Relaxed point defects in CdTb2Te4 (Fd-3m)

Each is one defect in a periodic cell, named by the atoms that it adds and removes. Nearby atoms may have rearranged, and its site needn't be the most stable one. Unless it was free, the lattice is the bulk crystal's, which may come from another functional.

One Te vacancy (Cd8Tb16Te31, charge +2), relaxed in r2SCAN:
55
Lattice="0 0 12.6142 0 -12.6142 0 12.6142 0 0" pbc="T T T"
Tb 0.002 -6.251 -0.001
Te 9.428 -12.552 0.061
Te 0.065 -3.193 0.058
Te 6.359 -9.521 0.164
Te 3.097 -6.257 0.174
Cd 1.038 -11.588 1.023
Cd 7.84 -4.784 1.534
Te 9.658 -9.57 3.043
Te 3.055 -2.945 3.043
Te 6.359 -12.45 3.091
Te 0.175 -6.248 3.095
Tb 12.538 -3.159 3.148
Tb 9.447 -0.086 3.149
Tb 6.735 -9.432 3.181
Te 6.185 -6.435 3.2
Tb 3.192 -5.866 3.19
Te 9.471 -3.147 3.209
Te 12.525 -0.076 3.272
Cd 11.121 -7.815 4.796
Cd 4.802 -1.487 4.811
Te 6.184 -9.412 6.177
Te 3.21 -6.431 6.182
Te 12.552 -3.075 6.227
Te 9.537 -0.068 6.226
Tb 6.31 -6.314 6.299
Tb 9.462 -3.158 6.305
Tb 0.001 -12.612 6.359
Te 3.095 -12.438 6.353
Te 0.173 -9.516 6.364
Te 9.387 -6.249 6.362
Te 6.368 -3.242 6.355
Tb 3.191 -9.422 6.744
Cd 7.84 -11.076 7.828
Cd 1.54 -4.784 7.827
Te 0.064 -12.553 9.417
Te 6.369 -6.256 9.371
Te 9.386 -3.237 9.375
Tb 3.154 -0.085 9.445
Tb 12.537 -9.464 9.454
Te 9.471 -9.403 9.467
Te 12.554 -6.384 9.536
Tb 9.463 -6.308 9.454
Tb 6.311 -3.159 9.451
Te 3.215 -3.15 9.463
Te 6.232 -0.067 9.53
Te 3.054 -9.568 9.667
Cd 11.001 -1.607 11.004
Cd 4.804 -7.802 11.125
Tb 9.447 -9.463 12.527
Te 12.526 -9.339 12.537
Te 9.537 -6.386 12.544
Tb 3.154 -3.166 12.527
Te 6.232 -3.081 12.542
Te 3.283 -0.089 12.523
Tb 6.369 -0.004 12.608

One Tb vacancy (Cd8Tb15Te32, charge -2, atomic moments summing to 0.6 μB), relaxed in r2SCAN:
55
Lattice="0 0 12.6142 0 -12.6142 0 12.6142 0 0" pbc="T T T"
Te 0.062 -3.216 0.049
Te 9.401 -12.552 0.059
Te 6.378 -9.537 0.101
Te 3.079 -6.236 0.092
Cd 1.62 -11.005 1.606
Cd 7.786 -4.824 1.552
Te 6.377 -12.509 3.075
Te 9.453 -9.52 3.088
Te 0.104 -6.235 3.081
Te 3.091 -3.152 3.085
Te 9.525 -3.088 3.15
Tb 9.45 -12.612 3.156
Tb 6.356 -9.368 3.242
Tb 3.241 -6.247 3.215
Tb 0.001 -3.153 3.151
Te 12.554 -0.051 3.214
Te 3.243 -9.356 3.254
Te 6.269 -6.335 3.301
Cd 11.042 -7.787 4.822
Cd 4.829 -1.554 4.821
Tb 9.376 -3.219 6.245
Te 12.515 -3.085 6.231
Te 9.537 -0.094 6.234
Tb 0.001 -12.613 6.305
Te 6.27 -9.309 6.275
Te 3.312 -6.349 6.259
Te 9.305 -6.263 6.346
Te 6.347 -3.302 6.331
Te 3.079 -12.517 6.374
Te 0.105 -9.526 6.375
Tb 3.242 -9.393 6.363
Cd 7.786 -11.059 7.786
Cd 1.576 -4.825 7.784
Te 6.347 -6.277 9.307
Te 0.062 -12.56 9.395
Tb 9.376 -6.365 9.389
Te 9.372 -3.257 9.355
Tb 6.259 -3.243 9.365
Tb 3.166 -12.612 9.454
Tb 0.002 -9.459 9.457
Te 3.092 -9.522 9.458
Te 9.526 -9.461 9.521
Te 12.513 -6.377 9.524
Te 3.162 -3.09 9.519
Te 6.239 -0.102 9.535
Cd 10.995 -1.608 11.002
Cd 4.833 -7.787 11.057
Te 9.535 -6.376 12.514
Te 6.239 -3.076 12.507
Tb 9.45 -9.455 12.611
Te 12.554 -9.396 12.559
Tb 0 -6.306 12.61
Tb 3.166 -3.157 12.61
Te 3.214 -0.061 12.552
Tb 6.308 0.001 12.612

One Cd vacancy (Cd7Tb16Te32, charge -2), relaxed in r2SCAN:
55
Lattice="0 0 12.6142 0 -12.6142 0 12.6142 0 0" pbc="T T T"
Tb 6.213 -12.608 0.004
Tb 3.15 -3.056 0.003
Te 9.35 -12.55 0.06
Te 6.415 -9.514 0.052
Te 3.096 -6.192 0.057
Te 0.056 -3.257 0.052
Cd 7.886 -4.729 1.576
Te 6.416 -12.56 3.097
Tb 6.236 -9.462 3.149
Te 9.373 -9.521 3.089
Te 0.062 -6.216 3.088
Te 3.102 -3.259 3.096
Tb 0.004 -3.079 3.149
Te 3.215 -9.413 3.199
Tb 3.157 -6.394 3.152
Te 6.255 -6.362 3.227
Te 9.518 -3.097 3.225
Te 12.569 -0.056 3.198
Tb 9.55 0 3.153
Cd 11.061 -7.904 4.706
Cd 4.693 -1.538 4.707
Tb 3.158 -9.458 6.216
Te 6.255 -9.386 6.249
Te 12.542 -3.098 6.249
Tb 0 -0.001 6.216
Te 3.224 -6.36 6.251
Tb 6.307 -6.302 6.31
Tb 9.458 -3.153 6.309
Te 9.515 -0.071 6.251
Te 3.093 -12.551 6.416
Te 0.063 -9.522 6.395
Te 9.4 -6.245 6.366
Te 6.367 -3.213 6.366
Cd 7.885 -11.037 7.882
Cd 1.577 -4.729 7.881
Te 0.055 -12.558 9.349
Te 3.101 -9.513 9.349
Te 6.367 -6.244 9.4
Te 9.401 -3.212 9.399
Tb 0.003 -9.461 9.531
Te 9.517 -9.386 9.513
Te 12.541 -6.361 9.513
Tb 9.457 -6.303 9.459
Tb 6.308 -3.153 9.458
Te 3.224 -3.094 9.519
Te 6.25 -0.07 9.519
Tb 3.15 -12.608 9.553
Cd 4.693 -7.905 11.073
Cd 11.059 -1.536 11.072
Te 9.516 -6.358 12.541
Te 6.25 -3.093 12.542
Tb 9.55 -9.457 12.61
Te 12.568 -9.411 12.553
Tb 0.001 -6.393 12.609
Te 3.193 -0.035 12.574

One interstitial Te atom (Cd8Tb16Te33, charge -2), loosely relaxed in r2SCAN:
57
Lattice="0 0 12.6142 0 -12.6142 0 12.6142 0 0" pbc="T T T"
Te 6.381 -9.538 0.023
Te 3.074 -6.23 0.016
Te 9.386 -12.539 0.072
Te 0.063 -3.218 0.051
Cd 1.417 -11.201 1.411
Cd 8.041 -4.576 1.417
Te 2.981 -9.642 2.97
Te 6.484 -6.146 2.973
Te 6.382 -12.588 3.072
Tb 6.352 -9.508 3.105
Te 9.433 -9.537 3.073
Te 0.015 -6.229 3.065
Tb 3.089 -6.242 3.092
Te 3.077 -3.17 3.063
Tb 12.61 -3.15 3.149
Tb 9.458 -12.613 3.17
Te 9.566 -3.04 3.228
Te 12.501 -0.107 3.23
Te 4.699 -7.867 4.742
Cd 11.032 -7.884 4.727
Cd 4.731 -1.574 4.727
Te 12.511 -3.053 6.212
Te 9.573 -0.114 6.234
Tb 9.466 -3.158 6.297
Tb 0.001 -0.009 6.3
Te 3.076 -12.593 6.382
Te 0.013 -9.547 6.382
Tb 3.084 -9.511 6.369
Tb 6.349 -6.247 6.365
Te 9.438 -6.23 6.382
Te 6.391 -3.171 6.381
Te 6.486 -9.635 6.462
Te 2.97 -6.118 6.503
Cd 8.04 -11.194 8.033
Cd 1.399 -4.555 8.06
Te 0.062 -12.562 9.395
Te 3.076 -9.548 9.443
Te 6.392 -6.229 9.441
Te 9.407 -3.22 9.391
Tb 12.608 -9.464 9.463
Tb 9.465 -6.314 9.454
Tb 6.309 -3.15 9.461
Tb 3.158 -0.008 9.455
Te 9.564 -9.383 9.57
Te 12.509 -6.401 9.561
Te 3.247 -3.049 9.561
Te 6.229 -0.105 9.568
Cd 4.73 -7.884 11.036
Cd 11.016 -1.561 11.052
Te 12.499 -9.384 12.505
Te 9.573 -6.377 12.498
Te 6.231 -3.041 12.505
Te 3.226 -0.114 12.498
Tb 6.289 -12.613 12.611
Tb 9.456 -9.44 12.612
Tb 0 -6.313 12.604
Tb 3.159 -3.155 12.602

Tb in place of one Te atom (Cd8Tb17Te31, charge +5), loosely relaxed in r2SCAN:
56
Lattice="0 0 12.6142 0 -12.6142 0 12.6142 0 0" pbc="T T T"
Tb 6.401 -12.594 0.016
Te 9.658 -6.369 0.012
Cd 0.521 -12.48 0.109
Te 9.514 -12.499 0.108
Te 0.112 -3.132 0.057
Te 6.431 -9.489 0.184
Te 3.149 -6.213 0.214
Cd 7.899 -4.736 1.532
Tb 0.01 -9.635 2.97
Te 6.43 -12.424 3.12
Te 9.708 -9.478 3.127
Te 0.309 -6.467 3.059
Te 3.087 -2.906 3.081
Te 0.043 -0.042 3.129
Tb 6.732 -9.411 3.197
Te 6.319 -6.403 3.236
Tb 3.378 -5.81 3.216
Tb 0.007 -3.195 3.161
Te 9.584 -3.15 3.223
Tb 9.468 -0.13 3.19
Cd 4.846 -1.443 4.848
Cd 11.161 -7.515 5.101
Te 0.314 -9.552 6.14
Te 9.66 -12.595 6.24
Te 6.325 -9.373 6.205
Te 3.233 -6.427 6.184
Te 12.598 -3.134 6.207
Tb 6.303 -6.263 6.348
Tb 9.478 -3.057 6.323
Te 3.153 -12.4 6.4
Te 6.407 -3.198 6.371
Tb 0.096 -0.112 6.376
Te 9.349 -6.125 6.485
Tb 3.384 -9.396 6.799
Cd 7.901 -11.079 7.875
Cd 1.663 -4.741 7.869
Tb 0.008 -9.449 9.413
Te 6.407 -6.24 9.413
Te 9.409 -3.236 9.372
Te 0.113 -12.554 9.477
Te 9.584 -9.387 9.459
Te 12.599 -6.403 9.475
Te 3.252 -3.1 9.511
Tb 6.335 -3.144 9.468
Tb 3.262 -0.046 9.509
Tb 9.478 -6.286 9.551
Te 6.315 -0.044 9.57
Te 3.087 -9.529 9.706
Cd 10.906 -1.625 10.986
Cd 4.845 -7.76 11.169
Tb 9.469 -9.418 12.478
Tb 0.093 -6.227 12.498
Te 0.045 -9.472 12.565
Tb 3.261 -3.105 12.565
Te 6.314 -3.041 12.567
Te 3.314 -0.012 12.602

One interstitial Tb atom (Cd16Tb33Te64, charge +3), relaxed in r2SCAN:
113
Lattice="12.6142 -12.6142 0 12.6142 0 12.6142 0 -12.6142 12.6142" pbc="T T T"
Tb 3.148 -3.148 0.001
Te 9.387 -9.433 3.082
Te 3.172 -3.221 3.085
Te 12.581 -12.642 3.243
Tb 9.497 -12.475 3.195
Tb 6.305 -9.462 3.158
Te 6.232 -6.372 3.215
Tb 3.145 -6.304 3.159
Tb 0.129 -3.114 3.195
Cd 11.061 -7.871 4.752
Cd 4.74 -1.55 4.751
Te 6.208 -9.4 6.249
Te 3.21 -6.404 6.25
Te 12.587 -15.679 6.282
Te 9.548 -12.638 6.281
Tb 12.631 -12.595 6.326
Tb 15.768 -9.458 6.309
Tb 6.281 -6.328 6.258
Tb 9.457 -3.152 6.305
Tb 9.499 -15.726 6.438
Te 15.723 -12.534 6.388
Te 12.691 -9.503 6.387
Te 9.363 -6.247 6.375
Te 6.363 -3.244 6.379
Cd 14.199 -17.356 7.896
Cd 7.87 -11.028 7.895
Te 2.923 -9.692 9.234
Tb 18.92 -15.717 9.415
Te 12.695 -12.532 9.417
Te 15.696 -9.528 9.395
Tb 9.506 -6.307 9.409
Te 9.373 -3.239 9.406
Te 12.557 -19.018 9.519
Tb 9.465 -18.921 9.453
Tb 6.306 -15.761 9.456
Te 9.387 -15.839 9.484
Te 15.854 -15.71 9.546
Te 6.208 -12.669 9.52
Tb 15.769 -12.611 9.463
Tb 12.614 -9.458 9.463
Te 9.515 -9.373 9.546
Te 6.327 -6.282 9.496
Te 18.861 -12.682 9.556
Te 12.542 -6.365 9.554
Cd 4.456 -8.149 10.764
Cd 11.06 -14.164 11.043
Cd 17.334 -7.888 11.024
Cd 11.031 -1.58 11.043
Te 12.557 -22.015 12.516
Te 9.52 -18.983 12.542
Te 6.24 -15.702 12.545
Te 3.209 -12.669 12.515
Tb 9.463 -22.076 12.612
Tb 12.561 -18.944 12.59
Te 15.802 -18.898 12.635
Tb 18.918 -18.917 12.614
Te 18.901 -15.804 12.597
Tb 15.72 -15.716 12.615
Tb 6.279 -12.661 12.59
Te 15.863 -12.68 12.555
Tb 18.947 -12.563 12.639
Tb 9.506 -9.509 12.614
Te 6.326 -9.422 12.636
Te 12.543 -9.364 12.554
Te 9.423 -6.328 12.592
Tb 12.663 -6.28 12.637
Te 12.684 -15.86 12.673
Te 22.017 -12.556 12.713
Te 9.362 -12.545 12.674
Te 18.986 -9.521 12.682
Te 15.703 -6.239 12.684
Te 12.669 -3.21 12.712
Cd 14.195 -23.645 14.186
Cd 7.889 -17.335 14.205
Cd 14.165 -11.06 14.185
Cd 20.776 -17.088 14.473
Te 12.682 -18.859 15.674
Te 18.895 -18.942 15.734
Te 15.709 -15.852 15.683
Te 19.019 -12.555 15.71
Te 6.364 -12.542 15.673
Te 9.372 -9.515 15.682
Te 15.839 -9.386 15.744
Te 12.668 -6.207 15.707
Tb 18.92 -22.121 15.817
Te 15.853 -21.986 15.822
Tb 15.716 -18.918 15.818
Tb 12.611 -15.767 15.764
Te 9.529 -15.697 15.834
Te 12.53 -12.693 15.81
Tb 9.456 -12.614 15.765
Te 22.302 -15.531 15.995
Cd 17.356 -14.197 17.332
Cd 11.028 -7.869 17.332
Te 12.533 -15.722 18.839
Te 9.504 -12.69 18.84
Tb 15.727 -9.5 18.79
Te 18.862 -21.979 18.852
Te 15.86 -18.977 18.853
Tb 12.595 -12.63 18.902
Te 15.679 -12.588 18.948
Te 12.639 -9.545 18.947
Tb 18.943 -18.896 18.972
Te 22.014 -18.821 18.976
Te 19.017 -15.824 18.979
Cd 20.486 -23.676 20.477
Cd 14.162 -17.353 20.477
Tb 25.096 -22.111 22.034
Te 18.99 -18.85 22.014
Tb 15.729 -12.747 22.034
Te 12.644 -12.582 21.985
Te 22.053 -22.003 22.143
Te 15.837 -15.79 22.145

One interstitial Cd atom (Cd17Tb32Te64, charge +2), relaxed in r2SCAN:
113
Lattice="12.6142 -12.6142 0 12.6142 0 12.6142 0 -12.6142 12.6142" pbc="T T T"
Te 9.394 -9.514 3.078
Te 3.109 -3.229 3.078
Te 12.548 -12.68 3.222
Tb 9.469 -12.577 3.154
Tb 6.308 -9.46 3.177
Te 6.246 -6.382 3.226
Tb 3.159 -6.314 3.159
Tb 0.045 -3.153 3.153
Cd 4.722 -1.582 4.717
Cd 11.004 -7.934 4.777
Te 12.555 -15.694 6.24
Te 9.528 -12.68 6.238
Te 3.228 -6.376 6.244
Tb 9.473 -15.766 6.343
Tb 12.609 -12.61 6.306
Tb 3.151 -9.461 6.309
Tb 15.792 -9.487 6.335
Te 6.24 -9.407 6.253
Tb 6.31 -6.329 6.305
Te 6.397 -3.233 6.32
Te 15.706 -12.554 6.358
Te 12.709 -9.525 6.374
Te 9.395 -6.232 6.361
Cd 14.173 -17.362 7.854
Cd 7.897 -11.038 7.889
Te 9.392 -15.843 9.408
Tb 15.79 -12.579 9.425
Te 12.708 -12.543 9.39
Te 3.078 -9.526 9.399
Te 15.705 -9.513 9.402
Tb 9.47 -6.308 9.422
Te 6.377 -6.229 9.402
Tb 6.314 -3.159 9.352
Te 9.394 -3.219 9.394
Te 12.575 -18.986 9.549
Tb 9.486 -18.926 9.453
Tb 6.308 -15.744 9.462
Te 15.844 -15.683 9.469
Te 6.239 -12.668 9.514
Te 18.873 -12.692 9.537
Tb 3.151 -12.613 9.462
Tb 12.609 -9.46 9.459
Te 9.529 -9.392 9.528
Te 12.549 -6.379 9.523
Cd 11.002 -14.137 10.98
Cd 4.762 -7.924 10.994
Cd 17.34 -7.875 11.039
Cd 11.051 -1.579 11.034
Te 12.576 -21.984 12.55
Te 9.518 -18.985 12.548
Te 6.248 -15.696 12.54
Tb 15.583 -15.613 12.464
Te 19.02 -15.642 12.491
Te 3.228 -12.674 12.543
Te 15.841 -12.618 12.529
Te 12.552 -9.396 12.541
Te 9.57 -6.421 12.497
Tb 9.486 -22.079 12.607
Tb 12.552 -18.915 12.616
Tb 3.16 -15.762 12.606
Tb 6.309 -12.617 12.591
Tb 18.929 -12.506 12.618
Tb 9.47 -9.497 12.613
Tb 12.658 -6.309 12.611
Te 15.721 -18.838 12.701
Te 12.604 -15.822 12.671
Te 9.394 -12.561 12.689
Te 22.012 -12.547 12.678
Te 6.375 -9.52 12.691
Te 19.013 -9.473 12.696
Te 15.723 -6.234 12.688
Te 12.683 -3.221 12.68
Cd 14.171 -23.687 14.176
Cd 20.833 -17.36 14.208
Cd 7.861 -17.347 14.193
Cd 17.678 -17.33 14.198
Cd 14.17 -11.005 14.214
Te 12.6 -18.861 15.709
Te 15.718 -15.849 15.69
Te 6.397 -12.598 15.686
Te 18.989 -12.555 15.69
Te 9.391 -9.528 15.704
Te 12.683 -6.239 15.698
Te 15.841 -22.061 15.843
Tb 12.544 -15.769 15.762
Te 9.515 -15.703 15.832
Te 12.57 -12.705 15.833
Tb 9.484 -12.607 15.773
Tb 6.311 -9.567 15.759
Te 15.843 -9.399 15.839
Tb 15.574 -19.07 15.92
Te 19.004 -19.043 15.892
Te 22.188 -15.651 15.882
Cd 11.05 -7.881 17.336
Cd 17.375 -14.147 17.385
Te 18.876 -21.993 18.839
Te 12.573 -15.702 18.829
Te 15.841 -18.996 18.912
Tb 9.484 -15.761 18.926
Te 9.53 -12.679 18.854
Tb 12.61 -12.606 18.928
Tb 18.927 -18.912 19.026
Te 22.009 -18.857 18.988
Te 18.991 -15.841 18.98
Te 15.693 -12.55 18.989
Te 12.679 -9.524 18.987
Cd 20.509 -23.65 20.501
Cd 14.169 -17.324 20.536
Te 12.682 -12.548 22.009
Te 22.147 -22.007 22.138
Te 19.014 -18.838 22.06
Te 15.843 -15.695 22.133
Tb 12.612 -9.467 22.068

Te in place of one Tb atom (Cd16Tb31Te65, charge +1), relaxed in r2SCAN:
112
Lattice="12.6142 -12.6142 0 12.6142 0 12.6142 0 -12.6142 12.6142" pbc="T T T"
Te 9.379 -9.534 3.082
Te 3.088 -3.234 3.075
Te 12.542 -12.685 3.22
Te 6.232 -6.385 3.22
Cd 10.998 -7.887 4.725
Cd 4.726 -1.613 4.725
Te 12.557 -15.713 6.242
Te 9.517 -12.676 6.245
Te 6.234 -9.396 6.232
Te 3.216 -6.382 6.232
Tb 9.492 -15.742 6.317
Tb 12.613 -12.616 6.305
Tb 15.732 -9.49 6.294
Tb 6.306 -6.308 6.307
Tb 9.463 -3.147 6.317
Te 15.709 -12.555 6.369
Te 12.668 -9.519 6.37
Te 9.395 -6.235 6.381
Te 6.377 -3.219 6.383
Cd 14.229 -17.342 7.888
Cd 7.886 -11.003 7.887
Te 9.41 -15.826 9.401
Te 12.684 -12.546 9.391
Te 3.087 -9.542 9.383
Te 15.691 -9.529 9.368
Te 6.38 -6.231 9.394
Te 9.399 -3.216 9.4
Te 12.563 -18.986 9.516
Tb 9.507 -18.908 9.502
Tb 18.932 -15.761 9.468
Tb 6.324 -15.727 9.503
Te 15.848 -15.696 9.531
Te 6.249 -12.667 9.515
Te 18.855 -12.668 9.523
Tb 15.77 -12.615 9.465
Tb 12.605 -9.461 9.468
Te 9.524 -9.382 9.538
Te 12.554 -6.374 9.522
Tb 9.463 -6.298 9.468
Cd 4.728 -7.886 10.992
Cd 17.329 -7.9 11.005
Cd 11.042 -1.574 11.034
Cd 11.05 -14.172 11.051
Te 12.544 -22.008 12.544
Te 3.222 -12.688 12.538
Te 15.832 -12.678 12.548
Te 9.516 -18.982 12.56
Tb 12.614 -18.923 12.613
Tb 15.771 -15.761 12.613
Te 6.251 -15.713 12.564
Te 18.86 -15.707 12.561
Tb 6.306 -12.615 12.613
Tb 18.92 -12.615 12.614
Tb 9.46 -9.453 12.618
Tb 22.07 -9.468 12.614
Te 12.542 -9.396 12.552
Te 9.521 -6.365 12.561
Tb 12.613 -6.308 12.614
Tb 15.766 -3.163 12.609
Te 15.711 -18.861 12.666
Te 12.683 -15.837 12.682
Te 22.008 -12.552 12.678
Te 9.389 -12.543 12.689
Te 6.362 -9.517 12.663
Te 18.981 -9.523 12.667
Te 15.705 -6.252 12.666
Te 12.684 -3.221 12.674
Cd 14.177 -23.672 14.176
Cd 7.885 -17.344 14.235
Cd 20.51 -17.332 14.224
Cd 14.185 -11.041 14.193
Te 12.664 -18.858 15.711
Tb 15.72 -18.936 15.723
Te 15.687 -15.861 15.696
Te 6.364 -12.563 15.712
Te 18.985 -12.563 15.705
Tb 6.289 -9.503 15.723
Te 9.366 -9.529 15.699
Te 12.672 -6.244 15.705
Te 15.817 -22.017 15.826
Tb 12.606 -15.759 15.768
Te 9.526 -15.688 15.845
Te 12.54 -12.677 15.833
Tb 9.461 -12.61 15.775
Tb 22.07 -12.615 15.762
Tb 18.909 -9.469 15.761
Te 15.828 -9.4 15.827
Tb 15.763 -6.318 15.759
Tb 12.621 -3.157 15.758
Te 18.841 -19 15.885
Te 22.15 -15.7 15.858
Cd 17.325 -14.218 17.319
Cd 11.019 -7.902 17.32
Te 18.868 -21.963 18.841
Te 15.878 -18.97 18.843
Te 18.916 -18.928 18.924
Te 12.558 -15.706 18.857
Te 9.523 -12.665 18.862
Tb 12.614 -12.615 18.921
Tb 15.763 -9.469 18.911
Te 21.958 -18.876 18.998
Te 18.972 -15.888 19.001
Te 15.705 -12.565 18.979
Te 12.668 -9.524 18.983
Cd 20.518 -23.629 20.525
Cd 14.206 -17.327 20.522
Te 18.999 -18.847 21.961
Te 12.687 -12.553 22.008
Te 22.154 -21.983 22.144
Te 15.861 -15.701 22.142
Tb 15.766 -12.62 22.066
Tb 12.622 -9.471 22.073

Tb in place of one Cd atom (Cd15Tb33Te64, charge +1), relaxed in r2SCAN:
112
Lattice="12.6142 -12.6142 0 12.6142 0 12.6142 0 -12.6142 12.6142" pbc="T T T"
Te 9.399 -9.536 3.081
Te 3.08 -3.218 3.083
Tb 6.306 -9.449 3.165
Te 6.245 -6.37 3.222
Tb 3.167 -6.311 3.165
Te 12.51 -12.72 3.262
Cd 11.035 -7.878 4.729
Cd 4.736 -1.579 4.73
Te 12.55 -15.704 6.244
Te 9.525 -12.678 6.244
Te 6.248 -9.392 6.244
Te 3.223 -6.368 6.245
Tb 9.461 -15.768 6.308
Tb 3.167 -9.45 6.302
Tb 6.312 -6.303 6.309
Tb 9.458 -3.158 6.309
Tb 12.608 -12.621 6.373
Te 15.697 -12.543 6.371
Te 12.687 -9.532 6.369
Tb 15.777 -9.453 6.375
Te 9.397 -6.245 6.372
Te 6.372 -3.217 6.372
Cd 14.196 -17.345 7.887
Cd 7.884 -11.036 7.889
Te 9.391 -15.837 9.394
Te 12.69 -12.541 9.423
Te 3.079 -9.534 9.399
Te 15.696 -9.534 9.425
Te 6.377 -6.24 9.393
Te 9.394 -3.221 9.395
Te 12.549 -18.984 9.523
Tb 9.462 -18.921 9.46
Tb 6.307 -15.767 9.461
Te 15.838 -15.704 9.522
Te 6.242 -12.68 9.524
Te 18.857 -12.684 9.522
Tb 15.78 -12.626 9.464
Te 9.526 -9.391 9.521
Tb 12.604 -9.449 9.462
Te 12.545 -6.371 9.522
Tb 9.459 -6.304 9.457
Tb 6.311 -3.156 9.457
Cd 11.029 -14.197 11.023
Cd 4.737 -7.876 11.027
Cd 17.354 -7.872 11.024
Cd 11.033 -1.58 11.027
Te 12.503 -21.965 12.505
Te 9.525 -18.984 12.55
Te 18.859 -15.706 12.545
Te 3.262 -12.723 12.51
Te 15.834 -12.678 12.546
Te 12.551 -9.396 12.544
Te 9.524 -6.369 12.545
Tb 12.608 -18.851 12.606
Tb 15.779 -15.763 12.603
Te 6.242 -15.702 12.55
Tb 6.376 -12.62 12.607
Tb 18.917 -12.626 12.602
Tb 22.005 -9.453 12.606
Tb 9.467 -9.45 12.601
Tb 12.605 -6.312 12.601
Tb 15.774 -3.221 12.608
Te 15.697 -18.859 12.687
Te 12.686 -15.803 12.685
Te 9.424 -12.544 12.686
Te 22.012 -12.543 12.686
Te 6.371 -9.53 12.687
Te 18.957 -9.532 12.685
Te 15.698 -6.271 12.687
Te 12.684 -3.216 12.686
Tb 14.19 -23.647 14.186
Cd 7.884 -17.345 14.196
Cd 20.5 -17.345 14.188
Cd 14.192 -11.039 14.195
Te 12.693 -18.86 15.694
Te 15.696 -15.807 15.696
Te 6.372 -12.539 15.695
Te 18.962 -12.541 15.695
Te 9.425 -9.535 15.694
Te 12.69 -6.27 15.694
Te 18.861 -18.983 15.834
Tb 15.78 -18.855 15.777
Tb 12.604 -15.766 15.778
Te 9.526 -15.705 15.834
Te 22.139 -15.705 15.833
Te 12.547 -12.684 15.833
Tb 9.465 -12.627 15.779
Tb 22.011 -12.624 15.776
Tb 6.376 -9.45 15.778
Te 15.839 -9.393 15.832
Tb 12.606 -3.22 15.776
Te 15.877 -21.969 15.878
Cd 17.355 -14.198 17.35
Cd 11.029 -7.873 17.348
Te 18.86 -22.009 18.86
Te 15.834 -18.983 18.858
Tb 18.924 -18.92 18.922
Te 12.548 -15.707 18.858
Te 9.524 -12.682 18.859
Tb 12.604 -12.627 18.917
Te 22.009 -18.855 18.99
Te 18.989 -15.834 18.99
Te 15.698 -12.544 18.96
Te 12.687 -9.532 18.956
Cd 20.499 -23.657 20.503
Cd 14.189 -17.345 20.503
Te 18.994 -18.851 22.007
Tb 15.777 -12.622 22.008
Te 12.689 -12.539 22.013
Tb 12.605 -9.451 22.004
Te 22.139 -22.008 22.137
Te 15.834 -15.703 22.139
